Relaxed crystal structures

Li8Au (I4/mmm), relaxed in r2SCAN:
{"group": "I4/mmm", "cell": {"a": 8.816, "c": 4.173}, "sites": [["Li", "8h", 0.3464, 0.3464, 0], ["Li", "8i", 0.3179, 0, 0], ["Au", "2a", 0, 0, 0]]}

Cs2Au2Sn (I41/amd), relaxed in r2SCAN:
{"group": "I4_1/amd", "origin": 2, "cell": {"a": 10.214, "c": 7.332}, "sites": [["Cs", "8d", 0, 0, 0.5], ["Au", "8c", 0, 0, 0], ["Sn", "4a", 0, 0.75, 0.125]]}

Fr2CsAu3Bi2 (R-3m), relaxed in r2SCAN:
{"group": "R-3m", "cell": {"a": 6.972, "c": 22.922}, "sites": [["Cs", "3b", 0, 0, 0.5], ["Fr", "6c", 0, 0, 0.0824], ["Au", "9e", 0.5, 0, 0], ["Bi", "6c", 0, 0, 0.2521]]}

Cs3Au3Bi2 (Cmce), relaxed in r2SCAN:
{"group": "Cmce", "cell": {"a": 7.512, "b": 21.822, "c": 8.125}, "sites": [["Cs", "4b", 0.5, 0, 0], ["Cs", "8f", 0, 0.1995, 0.5709], ["Au", "4a", 0, 0, 0], ["Au", "8e", 0.25, 0.1291, 0.25], ["Bi", "8f", 0, 0.1245, 0.0043]]}

Cs3Au3Bi2 (Cmcm), relaxed in r2SCAN:
{"group": "Cmcm", "cell": {"a": 21.446, "b": 8.529, "c": 7.436}, "sites": [["Cs", "4c", 0, 0.8111, 0.25], ["Cs", "8g", 0.1955, 0.6658, 0.25], ["Au", "4c", 0, 0.2402, 0.25], ["Au", "8e", 0.1347, 0, 0], ["Bi", "8g", 0.1274, 0.237, 0.25]]}

Cs3Au3Bi2 (P21/m), relaxed in r2SCAN:
{"group": "P2_1/m", "cell": {"a": 12.418, "b": 7.5, "c": 8.45, "beta": 122.11}, "sites": [["Cs", "2e", 0.0364, 0.25, 0.2468], ["Cs", "2e", 0.4363, 0.25, 0.5606], ["Cs", "2e", 0.6638, 0.25, 0.1633], ["Au", "2e", 1.0361, 0.25, 0.802], ["Au", "4f", 0.251, 0.0023, 0.1195], ["Bi", "2e", 0.2896, 0.25, 0.9144], ["Bi", "2e", 0.782, 0.25, 0.6746]]}
